Relaxed point defects in Cu2Ga2Te3S (C2)

Each is one defect in a periodic cell, named by the atoms that it adds and removes. Nearby atoms may have rearranged, and its site needn't be the most stable one. Unless it was free, the lattice is the bulk crystal's, which may come from another functional.

One interstitial S atom (Cu12Ga12S7Te18, charge -2), loosely relaxed in r2SCAN+rVV10:
49
Lattice="-3.8806 8.7555 -5.2172 3.8806 8.7555 5.2172 5.1234 0 -10.4421" pbc="T T T"
Te 2.387 12.922 -11.651
Te 2.688 6.827 -11.521
Cu 0.713 8.277 -10.962
Te 5.106 10.078 -10.459
Cu 3.243 11.658 -9.625
Cu 3.644 5.564 -9.405
Te 1.306 10.024 -9.203
S 3.625 3.371 -8.978
Ga 5.745 14.329 -8.455
Ga 5.687 8.612 -8.322
Ga 5.421 2.318 -8.137
S 3.928 12.992 -7.926
S 3.863 7.193 -7.83
S 3.885 0.705 -7.488
Ga 2.158 2.572 -7.432
Ga 2.128 14.321 -7.303
Ga 1.957 8.439 -7.247
Te -0.187 7.155 -6.488
Te 0.04 13.027 -6.541
Te 6.456 10.165 -6.328
Cu 4.345 5.816 -6.094
Cu -2.075 8.817 -6.097
Cu 4.413 11.742 -6.095
Te 2.481 4.226 -5.307
Te 2.516 10.153 -5.324
Te 2.357 15.961 -5.222
Cu 0.642 5.843 -4.452
Cu 0.57 11.64 -4.44
Cu 7.147 8.661 -4.305
Te 5.144 7.117 -4.048
Te -1.41 10.059 -3.961
Te 4.718 13.137 -3.991
Ga 3.09 2.686 -3.27
Ga 3.13 8.584 -3.305
Ga 2.724 14.368 -3.203
S 1.283 7.286 -2.818
S 1.275 1.336 -2.682
S 1.033 12.924 -2.612
Ga -0.726 14.295 -2.051
Ga -0.432 2.798 -1.977
Ga -0.612 8.447 -2.035
Te 3.802 10.148 -1.362
Cu 2.213 6.179 -1.145
Cu 1.797 11.667 -0.899
Te 0.652 4.398 -0.322
Te -0.019 15.898 -0.05
Cu 4.466 8.912 0.745
Te 2.593 7.225 1.213
Te 2.626 12.931 1.152

One interstitial S atom (Cu12Ga12S7Te18), loosely relaxed in r2SCAN+rVV10:
49
Lattice="-3.8806 8.7555 -5.2172 3.8806 8.7555 5.2172 5.1234 0 -10.4421" pbc="T T T"
Te 2.626 6.959 -11.548
Te 2.431 12.99 -11.521
Cu 0.652 8.536 -11.149
Te 5.088 10.099 -10.419
Te 5.104 15.94 -10.401
S 4.136 3.886 -9.458
Cu 3.267 11.673 -9.524
Cu 3.078 5.864 -9.227
Te 1.343 10.022 -9.202
Ga 5.723 14.315 -8.397
Ga 5.66 8.578 -8.348
Ga 5.438 2.567 -8.099
S 3.904 12.994 -7.814
S 3.816 7.278 -7.679
S 3.732 1.09 -7.602
Ga 2.115 14.369 -7.299
Ga 1.94 2.561 -7.179
Ga 1.952 8.549 -7.159
Te 0.061 12.988 -6.54
Te -0.129 7.184 -6.409
Te 6.47 10.157 -6.403
Cu -2.065 8.806 -6.063
Cu 4.366 5.855 -6.01
Cu 4.455 11.709 -6.041
Te 2.518 4.238 -5.221
Te 2.51 10.211 -5.213
Te 2.548 15.862 -5.195
Cu 0.668 5.843 -4.39
Cu 0.556 11.68 -4.367
Cu 7.137 8.788 -4.338
Te 5.177 7.192 -3.999
Te -1.45 10.116 -3.937
Te 4.964 12.963 -3.855
Ga 3.126 2.598 -3.253
Ga 3.102 8.572 -3.261
Ga 2.923 14.328 -3.093
S 1.339 1.157 -2.772
S 1.264 7.277 -2.741
S 1.112 12.981 -2.601
Ga -0.454 2.559 -2.299
Ga -0.607 8.522 -2.025
Ga -0.659 14.323 -1.959
Te 3.709 10.025 -1.209
Cu 2.129 6.119 -1.059
Cu 1.774 11.661 -0.904
Te 0.788 4.049 -0.597
Cu 4.514 8.625 0.742
Te 2.602 12.968 1.096
Te 2.532 7.107 1.257

One interstitial S atom (Cu12Ga12S7Te18, charge -1, atomic moments summing to 0.8 μB), loosely relaxed in r2SCAN+rVV10:
49
Lattice="-3.8806 8.7555 -5.2172 3.8806 8.7555 5.2172 5.1234 0 -10.4421" pbc="T T T"
Te 2.443 7.17 -11.785
Te 2.416 12.856 -11.763
Cu 0.505 8.775 -11.265
S 5.115 1.102 -10.44
Te 5.121 10.056 -10.442
Cu 3.152 5.952 -9.663
Cu 3.249 11.676 -9.654
Te 1.344 10.043 -9.22
Ga 5.571 2.586 -8.653
Ga 5.603 8.45 -8.431
Ga 5.695 14.111 -8.394
S 3.773 7.13 -7.839
S 3.778 12.914 -7.822
S 3.685 1.387 -7.684
Ga 2.037 14.348 -7.28
Ga 1.927 2.727 -7.155
Ga 1.965 8.47 -7.234
Te 6.139 10.159 -6.589
Te -0.042 13.014 -6.477
Te -0.147 7.169 -6.396
Cu 4.483 5.844 -6.113
Cu -1.96 8.956 -5.97
Cu 4.278 11.738 -5.986
Te 2.561 4.376 -5.219
Te 2.557 10.03 -5.224
Te 2.56 15.913 -5.223
Cu 7.059 8.981 -4.466
Cu 0.837 11.737 -4.461
Cu 0.638 5.845 -4.33
Te 5.268 7.174 -4.051
Te 5.163 13.01 -3.966
Te -1.023 10.155 -3.861
Ga 3.189 2.723 -3.283
Ga 3.155 8.474 -3.212
Ga 3.085 14.345 -3.168
S 1.432 1.382 -2.752
S 1.348 7.134 -2.605
S 1.346 12.909 -2.624
Ga -0.568 14.108 -2.053
Ga -0.482 8.455 -2.013
Ga -0.451 2.585 -1.788
Te 3.775 10.041 -1.222
Cu 1.968 5.955 -0.783
Cu 1.869 11.673 -0.789
Te 0.001 4.541 0
Te 0.001 15.529 -0.004
Cu 4.617 8.775 0.822
Te 2.68 7.168 1.34
Te 2.709 12.854 1.318

One interstitial S atom (Cu12Ga12S7Te18), relaxed in HSE06:
49
Lattice="-3.8806 8.7555 -5.2172 3.8806 8.7555 5.2172 5.1234 0 -10.4421" pbc="T T T"
Te 2.63 6.961 -11.575
Te 2.445 12.986 -11.514
Cu 0.641 8.524 -11.141
Te 5.085 10.066 -10.422
Te 5.107 15.917 -10.404
S 4.17 3.867 -9.47
Cu 3.276 11.665 -9.512
Cu 3.101 5.874 -9.245
Te 1.338 10.022 -9.189
Ga 5.725 14.319 -8.408
Ga 5.663 8.58 -8.347
Ga 5.437 2.572 -8.079
S 3.903 13.029 -7.808
S 3.818 7.313 -7.682
S 3.716 1.125 -7.587
Ga 2.094 14.363 -7.297
Ga 1.923 2.568 -7.166
Ga 1.943 8.554 -7.157
Te 0.045 12.983 -6.552
Te -0.124 7.177 -6.427
Te 6.482 10.156 -6.421
Cu -2.064 8.808 -6.061
Cu 4.372 5.856 -6.014
Cu 4.46 11.706 -6.037
Te 2.521 4.219 -5.219
Te 2.511 10.193 -5.216
Te 2.542 15.824 -5.192
Cu 0.668 5.842 -4.386
Cu 0.552 11.676 -4.372
Cu 7.141 8.786 -4.333
Te 5.168 7.19 -3.984
Te -1.473 10.132 -3.922
Te 4.987 12.956 -3.847
Ga 3.131 2.603 -3.259
Ga 3.106 8.577 -3.269
Ga 2.949 14.319 -3.102
S 1.343 1.187 -2.78
S 1.253 7.316 -2.737
S 1.118 13.015 -2.609
Ga -0.461 2.557 -2.311
Ga -0.623 8.529 -2.028
Ga -0.659 14.323 -1.951
Te 3.708 10.02 -1.22
Cu 2.117 6.134 -1.043
Cu 1.766 11.656 -0.915
Te 0.803 4.005 -0.6
Cu 4.517 8.611 0.741
Te 2.59 12.965 1.096
Te 2.523 7.106 1.287

One interstitial S atom (Cu12Ga12S7Te18, charge -1, atomic moments summing to 0.8 μB), loosely relaxed in HSE06:
49
Lattice="-3.8806 8.7555 -5.2172 3.8806 8.7555 5.2172 5.1234 0 -10.4421" pbc="T T T"
Te 2.454 7.159 -11.806
Te 2.428 12.845 -11.785
Cu 0.511 8.767 -11.271
S 5.115 1.091 -10.439
Te 5.12 10.019 -10.444
Te 5.119 15.556 -10.445
Cu 3.162 5.948 -9.667
Cu 3.259 11.677 -9.653
Te 1.346 10.038 -9.212
Ga 5.571 2.588 -8.663
Ga 5.617 8.455 -8.427
Ga 5.697 14.124 -8.408
S 3.778 7.163 -7.842
S 3.783 12.947 -7.815
S 3.694 1.416 -7.688
Ga 2.04 14.359 -7.275
Ga 1.927 2.726 -7.156
Ga 1.957 8.467 -7.236
Te 6.16 10.162 -6.584
Te -0.034 13.02 -6.501
Te -0.142 7.16 -6.411
Cu 4.486 5.837 -6.118
Cu -1.946 8.952 -5.976
Cu 4.277 11.739 -5.975
Te 2.56 4.352 -5.219
Te 2.559 10 -5.222
Te 2.56 15.892 -5.22
Cu 7.045 8.978 -4.458
Cu 0.836 11.737 -4.472
Cu 0.635 5.839 -4.326
Te 5.264 7.162 -4.037
Te -1.047 10.159 -3.864
Te 5.155 13.018 -3.946
Ga 3.192 2.72 -3.283
Ga 3.165 8.468 -3.209
Ga 3.082 14.355 -3.171
S 1.426 1.41 -2.747
S 1.342 7.166 -2.603
S 1.34 12.939 -2.632
Ga -0.497 8.457 -2.02
Ga -0.571 14.12 -2.04
Ga -0.451 2.586 -1.78
Te 3.776 10.04 -1.23
Cu 1.959 5.95 -0.779
Cu 1.861 11.675 -0.789
Te -0.001 4.496 -0.003
Cu 4.611 8.768 0.829
Te 2.696 12.844 1.343
Te 2.668 7.159 1.361

One interstitial S atom (Cu12Ga12S7Te18, charge -2), loosely relaxed in HSE06:
49
Lattice="-3.8806 8.7555 -5.2172 3.8806 8.7555 5.2172 5.1234 0 -10.4421" pbc="T T T"
Te 2.385 12.915 -11.651
Te 2.7 6.821 -11.538
Cu 0.72 8.273 -10.954
Cu 3.255 11.656 -9.614
Cu 3.7 5.587 -9.428
Te 1.303 10.022 -9.185
S 3.61 3.376 -8.973
Ga 5.754 14.334 -8.461
Ga 5.686 8.616 -8.325
Ga 5.404 2.334 -8.146
S 3.922 13.039 -7.918
S 3.858 7.234 -7.83
S 3.874 0.745 -7.467
Ga 2.16 2.588 -7.425
Ga 2.115 14.336 -7.304
Ga 1.945 8.441 -7.244
Te 0.047 13.02 -6.554
Te -0.18 7.146 -6.51
Te 6.468 10.17 -6.356
Cu 4.34 5.814 -6.093
Cu -2.066 8.816 -6.095
Cu 4.41 11.733 -6.099
Te 2.478 4.195 -5.296
Te 2.513 10.122 -5.324
Te 2.36 15.932 -5.227
Cu 0.643 5.841 -4.449
Cu 0.569 11.635 -4.437
Cu 7.152 8.682 -4.303
Te 5.141 7.12 -4.034
Te 4.722 13.122 -3.985
Te -1.427 10.069 -3.946
Ga 3.094 2.68 -3.263
Ga 3.135 8.586 -3.309
Ga 2.739 14.366 -3.213
S 1.274 7.322 -2.811
S 1.277 1.347 -2.693
S 1.022 12.967 -2.612
Ga -0.429 2.8 -1.994
Ga -0.626 8.458 -2.038
Ga -0.741 14.303 -2.03
Te 3.821 10.143 -1.378
Cu 2.197 6.162 -1.144
Cu 1.804 11.662 -0.916
Te 0.675 4.328 -0.307
Te -0.011 10.05 -0.02
Te -0.017 15.881 -0.046
Cu 4.454 8.887 0.739
Te 2.565 7.204 1.236
Te 2.618 12.925 1.153
